Relaxed structures from a DFT study of CH4 adsorbed on Si-terminated Mo5Si3(110)

They can include metastable forms and reference structures, such as a clean host or a free molecule. Learned potentials proposed many of the starting structures, and made any amorphous part.

A slab (CH4Mo30Si24), relaxed in rev-vdW-DF2 with the first 21 atoms held:
59
Lattice="10.0396 0 0 -0.743 10.012 0 0 0 25" pbc="T T F"
Si 9.141 0.834 6
Si 7.344 2.503 6
Si 5.547 4.172 6
Si 3.75 5.84 6
Si 1.953 7.509 6
Si 0.156 9.178 6
Mo 6.842 0.161 7.01
Mo 1.4 1.508 7.01
Mo 3.248 3.498 7.01
Mo 7.846 4.845 7.01
Mo -0.346 6.835 7.01
Mo 4.251 8.183 7.01
Si 4.121 0.834 7.129
Si 0.527 4.172 7.129
Si 6.973 7.509 7.129
Mo 8.93 2.409 8.058
Mo 5.758 2.597 8.058
Mo 5.335 5.746 8.058
Mo 2.164 5.935 8.058
Mo 1.741 9.083 8.058
Mo 8.61 9.272 8.058
Mo 5.002 0.016 9.433
Si 0.776 0.836 9.377
Si 7.467 0.833 9.377
Mo 3.241 1.652 9.433
Mo 1.408 3.353 9.431
Si 3.872 4.17 9.377
Si 7.221 4.173 9.377
Mo -0.354 4.99 9.431
Mo 7.853 6.691 9.433
Si 0.278 7.508 9.377
Si 3.627 7.51 9.377
Mo 6.091 8.327 9.433
Mo 8.946 2.427 10.724
Mo 5.741 2.579 10.723
Mo 5.352 5.765 10.723
Mo 2.147 5.917 10.724
Mo 1.759 9.102 10.723
Mo 8.592 9.254 10.723
Mo 6.841 0.159 11.735
Mo 1.403 1.51 11.734
Mo 3.246 3.495 11.734
Mo 7.848 4.848 11.733
Mo -0.348 6.833 11.733
Mo 4.253 8.184 11.735
Si 0.527 4.171 11.845
Si 4.122 0.834 11.852
Si 6.973 7.509 11.851
Si 9.142 0.835 12.754
Si 7.344 2.503 12.753
Si 5.547 4.171 12.752
Si 3.749 5.84 12.754
Si 1.952 7.509 12.753
Si 0.156 9.177 12.752
H 1.385 4.463 15.203
H -0.103 3.47 15.272
H -0.215 5.256 15.342
C 0.381 4.385 15.639
H 0.458 4.345 16.733

A slab (CH4Mo30Si24), relaxed in rev-vdW-DF2 with the first 21 atoms held:
59
Lattice="10.0396 0 0 -0.743 10.012 0 0 0 25" pbc="T T F"
Si 9.141 0.834 6
Si 7.344 2.503 6
Si 5.547 4.172 6
Si 3.75 5.84 6
Si 1.953 7.509 6
Si 0.156 9.178 6
Mo 6.842 0.161 7.01
Mo 1.4 1.508 7.01
Mo 3.248 3.498 7.01
Mo 7.846 4.845 7.01
Mo -0.346 6.835 7.01
Mo 4.251 8.183 7.01
Si 4.121 0.834 7.129
Si 0.527 4.172 7.129
Si 6.973 7.509 7.129
Mo 8.93 2.409 8.058
Mo 5.758 2.597 8.058
Mo 5.335 5.746 8.058
Mo 2.164 5.935 8.058
Mo 1.741 9.083 8.058
Mo 8.61 9.272 8.058
Mo 5.002 0.017 9.433
Si 0.776 0.835 9.377
Si 7.466 0.833 9.376
Mo 3.24 1.652 9.433
Mo 1.408 3.354 9.433
Si 3.872 4.17 9.377
Si 7.221 4.173 9.377
Mo -0.354 4.989 9.433
Mo 7.854 6.691 9.431
Si 0.278 7.508 9.377
Si 3.627 7.51 9.376
Mo 6.091 8.327 9.431
Mo 8.947 2.427 10.723
Mo 5.741 2.579 10.723
Mo 5.352 5.764 10.724
Mo 2.147 5.916 10.723
Mo 1.758 9.102 10.723
Mo 8.592 9.254 10.724
Mo 6.84 0.158 11.733
Mo 1.402 1.509 11.736
Mo 3.247 3.496 11.735
Mo 7.848 4.847 11.734
Mo -0.348 6.833 11.734
Mo 4.253 8.185 11.733
Si 6.973 7.509 11.845
Si 4.121 0.834 11.852
Si 0.527 4.171 11.852
Si 9.141 0.834 12.754
Si 7.344 2.502 12.753
Si 5.547 4.172 12.754
Si 3.75 5.841 12.753
Si 1.953 7.509 12.752
Si 0.155 9.177 12.754
H 6.515 6.694 15.22
H 7.73 8.009 15.22
H 5.989 8.399 15.379
C 6.772 7.676 15.639
H 6.856 7.598 16.73

A slab (CH4Mo30Si24), relaxed in rev-vdW-DF2 with the first 21 atoms held:
59
Lattice="10.0396 0 0 -0.743 10.012 0 0 0 25" pbc="T T F"
Si 9.141 0.834 6
Si 7.344 2.503 6
Si 5.547 4.172 6
Si 3.75 5.84 6
Si 1.953 7.509 6
Si 0.156 9.178 6
Mo 6.842 0.161 7.01
Mo 1.4 1.508 7.01
Mo 3.248 3.498 7.01
Mo 7.846 4.845 7.01
Mo -0.346 6.835 7.01
Mo 4.251 8.183 7.01
Si 4.121 0.834 7.129
Si 0.527 4.172 7.129
Si 6.973 7.509 7.129
Mo 8.93 2.409 8.058
Mo 5.758 2.597 8.058
Mo 5.335 5.746 8.058
Mo 2.164 5.935 8.058
Mo 1.741 9.083 8.058
Mo 8.61 9.272 8.058
Mo 5.002 0.017 9.433
Si 0.776 0.836 9.377
Si 7.466 0.833 9.377
Mo 3.24 1.652 9.433
Mo 1.408 3.354 9.433
Si 3.872 4.17 9.377
Si 7.221 4.173 9.377
Mo -0.354 4.989 9.433
Mo 7.854 6.691 9.431
Si 0.278 7.508 9.377
Si 3.627 7.51 9.377
Mo 6.091 8.327 9.431
Mo 8.947 2.427 10.723
Mo 5.741 2.579 10.723
Mo 5.352 5.764 10.724
Mo 2.147 5.916 10.723
Mo 1.758 9.102 10.723
Mo 8.592 9.254 10.724
Mo 6.84 0.159 11.734
Mo 1.402 1.51 11.736
Mo 3.246 3.496 11.735
Mo 7.848 4.848 11.734
Mo -0.348 6.833 11.734
Mo 4.253 8.185 11.734
Si 6.972 7.509 11.845
Si 4.121 0.834 11.852
Si 0.527 4.171 11.852
Si 9.141 0.834 12.754
Si 7.344 2.503 12.752
Si 5.547 4.173 12.754
Si 3.749 5.841 12.753
Si 1.952 7.509 12.752
Si 0.155 9.177 12.754
H 7.575 6.815 15.249
H 5.847 7.286 15.288
H 7.117 8.546 15.309
C 6.852 7.537 15.65
H 6.868 7.503 16.746

A slab (CH4Mo30Si24), relaxed in rev-vdW-DF2 with the first 21 atoms held:
59
Lattice="10.0396 0 0 -0.743 10.012 0 0 0 25" pbc="T T F"
Si 9.141 0.834 6
Si 7.344 2.503 6
Si 5.547 4.172 6
Si 3.75 5.84 6
Si 1.953 7.509 6
Si 0.156 9.178 6
Mo 6.842 0.161 7.01
Mo 1.4 1.508 7.01
Mo 3.248 3.498 7.01
Mo 7.846 4.845 7.01
Mo -0.346 6.835 7.01
Mo 4.251 8.183 7.01
Si 4.121 0.834 7.129
Si 0.527 4.172 7.129
Si 6.973 7.509 7.129
Mo 8.93 2.409 8.058
Mo 5.758 2.597 8.058
Mo 5.335 5.746 8.058
Mo 2.164 5.935 8.058
Mo 1.741 9.083 8.058
Mo 8.61 9.272 8.058
Mo 5.002 0.016 9.433
Si 0.776 0.836 9.376
Si 7.467 0.833 9.377
Mo 3.241 1.652 9.433
Mo 1.408 3.353 9.431
Si 3.872 4.17 9.377
Si 7.222 4.173 9.377
Mo -0.354 4.99 9.431
Mo 7.853 6.691 9.433
Si 0.278 7.508 9.377
Si 3.627 7.51 9.377
Mo 6.091 8.327 9.433
Mo 8.947 2.427 10.724
Mo 5.742 2.579 10.723
Mo 5.353 5.765 10.723
Mo 2.147 5.917 10.724
Mo 1.759 9.102 10.723
Mo 8.592 9.254 10.723
Mo 6.841 0.159 11.735
Mo 1.403 1.51 11.733
Mo 3.246 3.496 11.733
Mo 7.848 4.848 11.734
Mo -0.349 6.833 11.734
Mo 4.253 8.184 11.735
Si 0.527 4.172 11.845
Si 4.122 0.834 11.852
Si 6.972 7.509 11.852
Si 9.142 0.835 12.754
Si 7.344 2.504 12.754
Si 5.546 4.172 12.752
Si 3.75 5.84 12.754
Si 1.952 7.509 12.754
Si 0.155 9.178 12.752
H 9.764 3.7 15.231
H 0.883 5.064 15.231
H 1.482 3.38 15.352
C 0.676 4.066 15.638
H 0.609 4.122 16.731

A slab (CH4Mo30Si24), relaxed in rev-vdW-DF2 with the first 21 atoms held:
59
Lattice="10.0396 0 0 -0.743 10.012 0 0 0 25" pbc="T T F"
Si 9.141 0.834 6
Si 7.344 2.503 6
Si 5.547 4.172 6
Si 3.75 5.84 6
Si 1.953 7.509 6
Si 0.156 9.178 6
Mo 6.842 0.161 7.01
Mo 1.4 1.508 7.01
Mo 3.248 3.498 7.01
Mo 7.846 4.845 7.01
Mo -0.346 6.835 7.01
Mo 4.251 8.183 7.01
Si 4.121 0.834 7.129
Si 0.527 4.172 7.129
Si 6.973 7.509 7.129
Mo 8.93 2.409 8.058
Mo 5.758 2.597 8.058
Mo 5.335 5.746 8.058
Mo 2.164 5.935 8.058
Mo 1.741 9.083 8.058
Mo 8.61 9.272 8.058
Mo 5.002 0.016 9.433
Si 0.776 0.836 9.377
Si 7.467 0.833 9.377
Mo 3.241 1.652 9.433
Mo 1.408 3.353 9.431
Si 3.872 4.17 9.377
Si 7.221 4.173 9.377
Mo -0.354 4.99 9.431
Mo 7.853 6.691 9.433
Si 0.278 7.508 9.377
Si 3.627 7.51 9.377
Mo 6.091 8.327 9.433
Mo 8.946 2.427 10.724
Mo 5.741 2.578 10.723
Mo 5.352 5.765 10.723
Mo 2.147 5.917 10.724
Mo 1.759 9.102 10.723
Mo 8.592 9.254 10.723
Mo 6.841 0.159 11.735
Mo 1.403 1.51 11.734
Mo 3.246 3.495 11.734
Mo 7.848 4.848 11.733
Mo -0.349 6.833 11.734
Mo 4.253 8.184 11.735
Si 0.527 4.171 11.845
Si 4.122 0.834 11.852
Si 6.972 7.509 11.851
Si 9.142 0.835 12.754
Si 7.344 2.503 12.753
Si 5.547 4.172 12.752
Si 3.749 5.84 12.754
Si 1.952 7.509 12.754
Si 0.156 9.177 12.752
H 0.109 3.298 15.222
H 1.246 4.681 15.235
H 9.522 4.972 15.351
C 0.299 4.297 15.637
H 0.363 4.235 16.73
